Relaxed surfaces of HfAs (P63/mmc)

Miller indices refer to the conventional cell with roughly a = 3.8 Å, c = 12.7 Å. A slab's termination, or an adsorbate's site, needn't be the most stable one. Unless it was free, the lattice is the bulk crystal's, which may come from another functional.

A (10-10) slab (16 As and 16 Hf atoms), relaxed in r2SCAN:
32
Lattice="3.7933 0 0 0 12.6834 0 0 0 29.2355" pbc="T T F"
As 1.897 9.513 7.664
Hf 0 7.957 8.83
Hf 0 11.069 8.83
As 1.897 0.175 9.48
As 1.897 6.167 9.48
Hf 0 1.368 10.895
Hf 0 4.974 10.895
As 0 9.513 10.928
As 1.897 3.171 11.781
Hf 1.897 7.764 11.836
Hf 1.897 11.261 11.836
As 0 6.379 13.036
As 0 12.646 13.036
Hf 1.897 1.531 14.021
Hf 1.897 4.811 14.021
As 1.897 9.513 14.054
As 0 3.171 15.181
Hf 0 7.872 15.214
Hf 0 11.153 15.214
As 1.897 0.037 16.2
As 1.897 6.305 16.2
Hf 0 1.422 17.4
Hf 0 4.92 17.4
As 0 9.513 17.455
As 1.897 3.171 18.307
Hf 1.897 7.709 18.341
Hf 1.897 11.316 18.341
As 0 6.517 19.755
As 0 12.509 19.755
Hf 1.897 1.615 20.405
Hf 1.897 4.727 20.405
As 0 3.171 21.572

A (20-21) slab (28 As and 28 Hf atoms), relaxed in r2SCAN with the first 25 atoms held:
56
Lattice="3.7933 0 0 1.8967 25.5787 0 0 0 28.6297" pbc="T T F"
As 3.793 11.735 12.035
Hf 1.897 19.638 11.954
Hf 1.897 3.831 12.115
Hf 1.897 22.98 12.387
As 1.897 8.449 12.713
As 3.793 18.024 12.849
As 3.793 2.019 12.985
Hf 1.897 13.067 13.311
Hf 3.793 6.638 13.583
Hf 1.897 16.41 13.744
As 3.793 24.313 13.664
Hf 3.793 9.98 14.016
As 1.897 21.028 14.342
As 1.897 5.023 14.478
As 3.793 14.598 14.614
Hf 3.793 0.067 14.94
Hf 3.793 19.216 15.212
As 1.897 11.313 15.293
Hf 3.793 3.409 15.373
Hf 3.793 22.558 15.645
As 3.793 8.027 15.971
As 1.897 17.602 16.107
As 1.897 1.598 16.243
Hf 3.793 12.645 16.569
Hf 1.897 6.216 16.841
As 1.897 21.864 7.965
Hf 3.793 10.864 8.142
As 1.897 12.61 8.515
Hf 3.793 20.172 8.927
Hf 3.793 23.247 9.336
As 3.793 8.621 9.362
As 1.897 18.322 9.391
Hf 3.793 13.455 10.139
As 1.897 24.911 10.261
Hf 1.897 10.407 10.512
Hf 1.897 7.054 10.576
Hf 3.793 16.886 10.575
As 3.793 5.265 10.982
As 3.793 21.433 11.208
As 1.897 15.042 11.345
Hf 1.897 0.436 11.77
Hf 3.793 16.02 17.02
As 1.897 23.803 17.074
Hf 1.897 9.624 17.203
As 3.793 20.602 17.58
As 1.897 14.212 17.744
As 3.793 4.713 17.956
Hf 3.793 25.387 18.095
Hf 1.897 18.849 18.306
Hf 1.897 2.889 18.494
As 3.793 10.728 18.712
As 3.793 1.197 19.476
As 3.793 17.357 19.544
Hf 1.897 12.406 19.623
Hf 1.897 15.501 20.016
As 3.793 13.807 20.979

A (10-11) slab (16 As and 16 Hf atoms), relaxed in r2SCAN with the first 15 atoms held:
32
Lattice="3.7933 0 0 1.8967 13.1019 0 0 0 28.8883" pbc="T T F"
As 3.793 0.873 11.848
As 3.793 10.631 12.113
As 1.897 7.287 12.378
Hf 3.793 5.381 13.015
Hf 1.897 11.795 13.545
As 1.897 3.668 13.703
Hf 3.793 8.643 13.86
Hf 3.793 1.955 14.39
As 1.897 0.049 15.028
As 1.897 9.807 15.293
As 3.793 6.463 15.558
Hf 1.897 4.557 16.195
Hf 3.793 10.971 16.726
As 3.793 2.844 16.883
Hf 1.897 7.82 17.041
Hf 3.793 10.217 8.151
As 1.897 11.903 8.734
As 3.793 7.842 9.085
Hf 1.897 6.133 10.098
As 3.793 4.306 10.301
Hf 3.793 12.563 10.445
Hf 1.897 9.478 10.454
Hf 1.897 2.783 11.319
Hf 1.897 1.162 17.591
As 1.897 12.387 18.091
As 3.793 8.871 18.609
As 1.897 5.632 18.714
Hf 3.793 3.805 19.22
Hf 1.897 10.372 19.741
As 1.897 2.177 20.26
Hf 3.793 0.287 20.511
As 3.793 11.59 21.268

A (10-12) slab (16 As and 16 Hf atoms), relaxed in r2SCAN:
32
Lattice="3.7933 0 0 0 14.2841 0 0 0 27.0624" pbc="T T F"
Hf 0 8.597 8.037
As 0 6.116 8.522
As 0 2.432 8.885
As 1.897 10.08 8.972
Hf 1.897 4.251 9.199
As 0 13.09 9.608
Hf 1.897 0.715 9.653
Hf 1.897 7.45 10.212
Hf 0 10.568 10.743
Hf 0 2.989 11.699
As 1.897 4.978 11.68
As 0 8.154 12.006
As 1.897 1.15 12.188
Hf 0 13.537 12.227
As 1.897 11.571 12.533
Hf 0 5.868 13.467
Hf 1.897 9.101 13.595
As 0 3.398 14.529
Hf 1.897 1.432 14.836
As 0 13.819 14.875
As 1.897 6.814 15.056
As 0 9.991 15.382
Hf 1.897 11.98 15.364
Hf 1.897 4.401 16.32
Hf 0 7.519 16.85
Hf 0 14.254 17.41
As 1.897 1.879 17.454
Hf 0 10.718 17.864
As 0 4.889 18.091
As 1.897 12.537 18.177
As 1.897 8.853 18.54
Hf 1.897 6.372 19.025
